Relaxed structures from a DFT study of Si on In's site at the P core of the 90° Shockley partial in InP (F-43m)

They can include metastable forms and reference structures, such as a clean host or a free molecule. Learned potentials proposed many of the starting structures, and made any amorphous part.

The defect in the dipole's cell (In287P288Si, charge -3), relaxed in r2SCAN:
576
Lattice="20.4103 -20.5032 0.021 22.9027 20.5032 -0.0398 0 0 16.707" pbc="T T T"
In 23.62 -16.659 0.017
P 23.517 -14.099 0.011
In 18.712 -13.229 0.013
P 11.417 -10.682 0.021
P 18.682 -10.667 0.011
P 25.873 -10.652 0.003
In 21.096 -9.814 0.01
P 21.139 -7.255 0.011
P 28.294 -7.265 0.008
In 30.702 -6.462 0.026
In 8.944 -6.384 0.02
In 16.329 -6.394 0.004
In 23.552 -6.387 0.011
P 30.893 -3.914 0.026
P 37.664 -3.879 0.008
P 8.844 -3.826 0.022
P 16.479 -3.84 0.001
P 23.703 -3.833 0.008
In 3.958 -2.991 0.011
In 18.929 -2.979 0.011
In 26.121 -2.946 0.017
P 19.352 -0.444 0.006
In 29.253 0.318 0.026
In 1.13 0.426 0.008
In 8.189 0.399 0.044
In 21.769 0.439 0.01
P 22.074 2.992 0.003
P 14.999 3.112 -0.009
In 24.509 3.847 0.012
In 17.372 3.918 0.005
P 31.91 6.292 0.016
P 24.603 6.411 0.001
P 17.433 6.462 0.006
In 27.038 7.233 0.01
In 34.313 7.227 -0.008
In 19.828 7.296 -0.002
P 12.64 9.801 -0.008
P 19.831 9.847 -0.003
P 27.053 9.804 -0.004
In 15.035 10.637 0.01
In 29.478 10.649 0.005
In 22.232 10.697 -0.009
P 14.998 13.179 0.037
P 29.437 13.22 -0.014
P 22.173 13.254 -0.018
In 17.368 14.076 -0.007
In 24.581 14.1 -0.02
P 24.447 16.656 -0.034
In 19.617 17.524 -0.032
Si 33.024 -3.083 0.086
P 3.552 -0.449 0.074
In 31.945 3.679 0.063
P 32.7 -0.883 0.174
In 14.527 0.602 0.208
In 12.045 0.6 1.477
P 12.742 -3.727 1.936
In 12.663 -6.308 2.036
P 34.032 -3.873 1.987
In 36.427 -2.963 2.045
P 36.214 -0.429 2.036
In 25.444 0.415 2.047
In 40.884 0.455 2.044
P 11.422 3.044 2.025
In 6.758 3.898 2.04
In 9.068 7.294 2.037
P 22.876 20.06 2.05
P 17.635 -17.498 2.102
In 20.039 -16.648 2.106
P 19.923 -14.09 2.101
P 27.087 -14.058 2.074
In 15.061 -13.24 2.106
In 22.326 -13.237 2.099
P 15.051 -10.664 2.098
P 22.29 -10.68 2.096
P 29.448 -10.67 2.083
In 31.856 -9.87 2.099
In 10.211 -9.79 2.116
In 17.474 -9.808 2.102
In 24.689 -9.812 2.097
P 24.722 -7.264 2.095
P 31.826 -7.34 2.118
P 10.225 -7.195 2.106
P 17.521 -7.243 2.107
In 19.949 -6.391 2.102
In 27.123 -6.403 2.099
In 34.181 -6.433 2.101
P 27.271 -3.868 2.076
P 5.216 -3.832 2.113
P 20.104 -3.833 2.108
In 22.541 -2.959 2.098
In 7.638 -2.926 2.148
In 15.27 -2.93 2.066
In 29.664 -2.945 2.109
P 15.887 -0.441 2.122
P 22.96 -0.422 2.083
In 4.792 0.426 2.142
In 18.258 0.434 2.113
P 33.239 2.778 2.107
P 4.397 2.973 2.08
P 18.502 2.993 2.09
P 25.737 2.976 2.076
In 28.227 3.755 2.09
In 35.613 3.778 2.079
In 13.784 3.949 2.055
In 20.902 3.859 2.093
P 28.261 6.347 2.08
P 21 6.42 2.087
P 35.557 6.365 2.072
P 13.839 6.483 2.086
In 30.707 7.169 2.117
In 16.239 7.288 2.096
In 23.41 7.274 2.088
P 16.232 9.834 2.105
P 23.431 9.838 2.081
P 30.712 9.772 2.087
In 18.625 10.684 2.085
In 25.848 10.683 2.08
P 18.569 13.234 2.08
P 25.804 13.249 2.072
In 20.957 14.099 2.07
In 28.224 14.107 2.077
P 20.821 16.651 2.055
In 23.211 17.51 2.054
P 30.261 -0.518 2.161
P 7.245 -0.384 2.263
In 33.702 0.171 2.268
P 12.307 -0.425 3.862
P 37.628 -3.865 4.13
In 11.634 -2.892 4.096
P 39.771 -0.42 4.148
In 37.355 0.456 4.103
P 14.92 2.975 4.126
In 10.266 3.947 4.123
P 10.259 6.488 4.126
P 24.426 16.643 4.149
In 19.593 17.528 4.127
P 21.236 -17.519 4.195
In 23.633 -16.661 4.194
P 16.304 -14.081 4.192
P 23.515 -14.105 4.188
In 18.715 -13.233 4.191
In 25.908 -13.242 4.181
P 11.418 -10.7 4.196
P 18.687 -10.673 4.186
P 25.861 -10.692 4.183
In 13.826 -9.779 4.178
In 21.099 -9.818 4.185
In 28.256 -9.844 4.178
P 21.144 -7.262 4.184
P 28.252 -7.312 4.188
P 13.853 -7.19 4.157
In 30.646 -6.487 4.206
In 16.302 -6.366 4.19
In 23.554 -6.388 4.183
In 9.022 -6.257 4.196
P 30.645 -3.987 4.208
P 16.42 -3.802 4.197
P 23.713 -3.84 4.177
P 9.056 -3.647 4.206
In 3.929 -3.002 4.191
In 18.89 -2.961 4.185
In 26.14 -2.968 4.175
In 32.944 -2.954 4.224
P 3.55 -0.454 4.185
P 19.33 -0.427 4.239
P 26.508 -0.441 4.18
In 29.019 0.287 4.206
In 1.145 0.431 4.169
In 14.703 0.401 4.2
In 21.765 0.437 4.175
P 29.405 2.88 4.188
P 22.089 2.99 4.17
P 36.906 2.993 4.169
P 7.878 3.104 4.151
In 31.936 3.551 4.214
In 17.309 3.843 4.169
In 24.528 3.839 4.16
In 39.312 3.861 4.157
P 31.916 6.215 4.187
P 17.403 6.405 4.179
P 24.619 6.41 4.164
In 27.052 7.248 4.156
In 34.301 7.202 4.162
In 12.656 7.305 4.172
In 19.802 7.261 4.174
P 12.639 9.841 4.176
P 19.816 9.819 4.17
P 27.079 9.828 4.16
In 15.024 10.702 4.175
In 22.216 10.68 4.168
In 29.508 10.694 4.163
P 22.16 13.238 4.161
P 14.973 13.252 4.177
P 29.505 13.286 4.157
In 17.361 14.095 4.156
In 24.566 14.086 4.158
P 32.554 -0.489 4.402
In 8.364 0.585 4.391
In 10.846 0.59 5.664
In 36.491 -3.003 6.246
P 36.27 -0.463 6.179
In 25.312 0.438 6.228
In 40.913 0.445 6.243
P 11.434 3.039 6.184
In 28.18 3.811 6.233
In 13.824 3.866 6.228
P 13.836 6.422 6.24
In 30.694 7.18 6.241
In 9.069 7.288 6.227
P 30.708 9.78 6.247
In 25.844 10.665 6.247
P 18.561 13.228 6.241
P 25.793 13.23 6.243
In 20.95 14.099 6.246
In 28.212 14.082 6.239
P 20.805 16.653 6.224
In 23.201 17.512 6.237
P 22.922 20.07 6.245
P 17.628 -17.508 6.292
In 20.034 -16.655 6.288
P 19.918 -14.096 6.283
P 27.087 -14.066 6.282
In 15.059 -13.237 6.274
In 22.322 -13.243 6.279
P 15.047 -10.664 6.262
P 22.284 -10.685 6.276
P 29.451 -10.673 6.266
In 10.209 -9.793 6.278
In 17.471 -9.818 6.27
In 24.683 -9.813 6.267
In 31.851 -9.847 6.285
P 17.52 -7.257 6.263
P 24.712 -7.264 6.275
P 31.839 -7.318 6.29
P 10.223 -7.198 6.281
In 19.944 -6.403 6.267
In 27.116 -6.404 6.275
In 34.208 -6.431 6.31
In 12.66 -6.312 6.269
P 5.193 -3.863 6.27
P 27.229 -3.868 6.286
P 34.144 -3.9 6.305
P 20.093 -3.849 6.26
P 12.731 -3.725 6.277
In 22.525 -2.979 6.256
In 7.603 -2.935 6.271
In 15.238 -2.915 6.309
In 29.606 -2.917 6.28
P 30.189 -0.482 6.315
P 6.998 -0.443 6.323
P 22.894 -0.44 6.263
In 4.631 0.417 6.309
In 18.1 0.439 6.315
P 4.387 2.977 6.269
P 18.479 2.986 6.261
P 25.705 2.986 6.254
In 20.894 3.841 6.254
In 35.625 3.797 6.272
In 6.759 3.887 6.267
P 20.997 6.406 6.259
P 28.241 6.387 6.251
P 35.555 6.376 6.254
In 16.221 7.287 6.258
In 23.41 7.258 6.251
P 16.217 9.841 6.261
P 23.426 9.823 6.253
In 18.617 10.677 6.253
P 15.639 -0.376 6.424
P 33.229 2.851 6.369
In 33.809 0.295 6.451
P 10.578 -0.441 8.037
In 28.816 0.372 8.19
P 13.883 -7.242 8.334
P 37.664 -3.911 8.337
In 26.062 -2.968 8.344
In 11.261 -2.914 8.267
P 39.769 -0.445 8.336
In 21.739 0.44 8.339
In 37.365 0.404 8.252
P 29.327 2.929 8.344
P 7.937 2.975 8.331
P 22.071 2.989 8.349
P 15.003 3.11 8.34
In 24.506 3.844 8.339
In 10.295 3.896 8.283
In 39.292 3.851 8.342
P 10.256 6.442 8.306
P 24.603 6.408 8.346
P 17.431 6.471 8.349
In 27.035 7.241 8.342
In 34.289 7.212 8.336
In 12.656 7.259 8.326
In 19.83 7.296 8.347
P 12.643 9.797 8.332
P 19.825 9.85 8.348
P 27.051 9.809 8.342
In 29.48 10.641 8.339
In 22.229 10.693 8.342
P 29.438 13.214 8.333
P 22.165 13.251 8.337
In 17.368 14.052 8.337
In 24.575 14.092 8.334
P 24.437 16.649 8.327
In 19.614 17.501 8.33
P 21.235 -17.525 8.378
In 23.625 -16.658 8.376
P 16.282 -14.09 8.37
P 23.518 -14.099 8.368
In 18.698 -13.24 8.369
In 25.899 -13.198 8.355
P 11.407 -10.694 8.374
P 18.67 -10.678 8.365
P 25.871 -10.652 8.357
In 13.829 -9.817 8.356
In 21.084 -9.824 8.363
In 28.274 -9.81 8.35
P 21.12 -7.267 8.365
P 28.295 -7.266 8.359
In 8.943 -6.385 8.371
In 16.322 -6.402 8.357
In 23.531 -6.401 8.36
In 30.694 -6.419 8.37
P 23.654 -3.85 8.364
P 30.761 -3.881 8.361
P 8.843 -3.826 8.374
P 16.473 -3.847 8.354
In 3.952 -2.998 8.37
In 18.923 -2.987 8.359
P 3.569 -0.453 8.444
P 19.331 -0.45 8.353
P 26.374 -0.431 8.356
In 1.155 0.425 8.399
In 8.19 0.398 8.396
P 36.889 2.942 8.357
In 31.826 3.689 8.379
In 17.375 3.923 8.351
P 31.875 6.298 8.355
In 15.026 10.667 8.359
P 14.977 13.213 8.385
In 33.153 -3.062 8.529
In 14.536 0.599 8.556
P 33.9 -0.604 9.069
In 12.051 0.598 9.826
P 35.915 -0.614 10.106
P 12.742 -3.727 10.289
P 29.872 -0.478 10.327
P 27.086 -14.064 10.427
P 22.283 -10.684 10.449
P 29.443 -10.684 10.433
In 31.854 -9.9 10.437
In 24.682 -9.816 10.448
P 31.833 -7.373 10.437
P 24.711 -7.266 10.446
In 27.113 -6.41 10.439
In 12.662 -6.309 10.389
P 27.208 -3.863 10.433
In 36.473 -3.111 10.437
In 29.61 -3.02 10.431
In 15.27 -2.932 10.42
In 40.87 0.442 10.434
In 25.253 0.455 10.437
P 4.403 2.969 10.436
P 11.426 3.042 10.375
P 18.503 2.993 10.438
P 25.683 2.993 10.444
In 35.511 3.688 10.415
In 28.156 3.814 10.436
In 6.762 3.893 10.393
In 13.789 3.946 10.405
In 20.905 3.856 10.445
P 35.497 6.299 10.419
P 21.002 6.418 10.438
P 28.233 6.388 10.443
P 13.841 6.479 10.434
In 9.067 7.282 10.389
In 16.239 7.293 10.443
In 23.413 7.27 10.438
P 23.431 9.834 10.433
P 30.705 9.787 10.437
In 18.621 10.682 10.442
In 25.849 10.678 10.433
P 18.559 13.234 10.443
P 25.805 13.244 10.426
In 20.95 14.091 10.43
In 28.226 14.099 10.427
P 20.804 16.644 10.43
In 23.2 17.501 10.418
P 22.865 20.052 10.426
P 17.637 -17.51 10.457
In 20.04 -16.65 10.463
P 19.916 -14.095 10.455
In 15.014 -13.283 10.455
In 22.32 -13.24 10.453
P 15.027 -10.698 10.452
In 10.208 -9.787 10.465
In 17.452 -9.832 10.455
P 17.504 -7.263 10.462
P 10.223 -7.194 10.457
In 34.205 -6.523 10.536
In 19.931 -6.406 10.457
P 5.218 -3.839 10.465
P 20.078 -3.847 10.468
In 22.509 -2.973 10.46
In 7.64 -2.93 10.501
P 15.889 -0.443 10.478
P 22.832 -0.426 10.464
In 4.806 0.423 10.507
In 18.26 0.433 10.469
P 33.003 2.848 10.526
In 30.681 7.192 10.454
P 16.225 9.841 10.453
P 7.255 -0.387 10.62
P 34.132 -3.998 10.687
In 32.232 0.37 10.748
P 12.311 -0.425 12.215
In 11.636 -2.891 12.449
P 39.566 -0.432 12.436
In 28.799 0.391 12.432
In 37.066 0.413 12.361
P 21.242 -17.524 12.545
In 23.637 -16.663 12.546
P 16.274 -14.11 12.537
P 23.51 -14.109 12.54
In 18.692 -13.252 12.54
In 25.903 -13.251 12.533
P 11.413 -10.697 12.547
P 18.673 -10.689 12.538
P 25.849 -10.703 12.534
In 28.245 -9.871 12.526
In 13.823 -9.782 12.531
In 21.087 -9.829 12.538
P 21.135 -7.271 12.538
P 28.23 -7.338 12.53
P 13.85 -7.193 12.511
In 30.643 -6.599 12.525
In 16.299 -6.37 12.545
In 23.544 -6.397 12.535
In 9.024 -6.256 12.55
P 30.608 -4.092 12.505
P 23.694 -3.845 12.542
In 3.933 -3.006 12.544
In 18.881 -2.964 12.549
In 26.115 -2.983 12.542
P 3.551 -0.459 12.542
P 26.393 -0.435 12.525
In 1.147 0.426 12.53
P 29.34 2.924 12.541
P 14.922 2.975 12.48
P 22.076 2.994 12.539
P 36.847 2.963 12.484
P 7.88 3.099 12.505
In 17.312 3.84 12.52
In 39.28 3.829 12.487
In 10.269 3.938 12.476
In 24.507 3.856 12.539
P 17.404 6.401 12.526
P 24.612 6.422 12.53
P 10.259 6.479 12.479
In 34.298 7.21 12.514
In 12.657 7.289 12.523
In 19.803 7.26 12.527
In 27.045 7.26 12.536
P 12.639 9.823 12.523
P 19.816 9.819 12.526
P 27.077 9.836 12.523
In 22.218 10.676 12.522
In 29.506 10.698 12.522
P 22.162 13.235 12.516
P 29.506 13.288 12.511
In 17.363 14.079 12.536
In 24.568 14.082 12.513
P 24.43 16.638 12.504
In 19.579 17.528 12.507
P 37.619 -3.872 12.581
P 16.413 -3.805 12.555
P 9.059 -3.647 12.559
P 19.305 -0.427 12.615
In 14.706 0.401 12.555
In 21.729 0.445 12.583
In 31.846 3.709 12.635
P 31.877 6.308 12.57
In 15.035 10.652 12.558
P 14.991 13.195 12.605
In 8.371 0.582 12.748
In 32.887 -3.11 12.757
P 32.192 -0.635 13.187
In 10.85 0.587 14.02
P 30.219 -0.619 14.283
P 36.144 -0.465 14.543
In 40.811 0.434 14.532
P 11.435 3.037 14.54
P 17.618 -17.511 14.615
In 20.029 -16.661 14.626
P 19.911 -14.101 14.629
P 27.084 -14.071 14.635
In 15.062 -13.238 14.627
In 22.317 -13.246 14.629
P 15.048 -10.664 14.614
P 22.281 -10.687 14.628
P 29.444 -10.684 14.617
In 31.851 -9.886 14.636
In 10.212 -9.788 14.636
In 17.473 -9.818 14.625
In 24.681 -9.817 14.62
P 31.821 -7.356 14.64
P 17.523 -7.256 14.618
P 24.712 -7.266 14.626
P 10.223 -7.196 14.636
In 19.949 -6.4 14.625
In 27.119 -6.425 14.625
In 12.661 -6.31 14.623
P 5.198 -3.864 14.622
P 27.241 -3.879 14.646
P 20.098 -3.845 14.62
P 12.729 -3.723 14.631
In 29.658 -3.104 14.613
In 22.53 -2.972 14.629
In 7.607 -2.936 14.624
P 22.928 -0.434 14.64
P 4.388 2.975 14.622
P 18.474 2.988 14.62
P 25.699 2.995 14.629
In 20.888 3.846 14.622
In 28.168 3.8 14.639
In 35.62 3.805 14.614
In 6.76 3.884 14.62
In 13.824 3.864 14.584
P 13.834 6.42 14.598
P 20.994 6.41 14.618
P 28.242 6.378 14.626
P 35.553 6.381 14.6
In 9.066 7.277 14.58
In 16.229 7.258 14.617
In 23.406 7.264 14.618
P 16.235 9.806 14.631
P 23.428 9.826 14.611
P 30.703 9.802 14.618
In 18.624 10.675 14.615
In 25.845 10.668 14.611
P 18.571 13.229 14.615
P 25.797 13.231 14.6
In 20.957 14.103 14.601
In 28.215 14.083 14.595
P 20.815 16.661 14.583
In 23.208 17.521 14.585
P 22.853 20.073 14.566
In 34.187 -6.488 14.712
In 36.42 -3.003 14.678
In 15.235 -2.914 14.667
P 7.002 -0.444 14.677
In 4.637 0.417 14.66
In 18.09 0.442 14.69
In 25.354 0.445 14.663
P 33.23 2.853 14.692
In 30.681 7.213 14.652
P 15.632 -0.374 14.786
P 34.049 -3.922 14.909
In 33.746 0.308 14.94
P 10.576 -0.442 16.393
In 11.26 -2.914 16.623
P 26.661 -0.435 16.648
In 37.309 0.446 16.638
In 10.294 3.897 16.638
P 21.227 -17.522 16.72
P 16.298 -14.077 16.718
In 25.898 -13.198 16.707
In 13.838 -9.806 16.709
In 28.277 -9.811 16.704
P 13.889 -7.233 16.687
P 39.728 -0.428 16.659
P 29.445 2.906 16.681
P 7.936 2.976 16.686
P 36.912 2.989 16.684
In 39.316 3.864 16.677
P 10.254 6.444 16.662
In 12.654 7.261 16.685
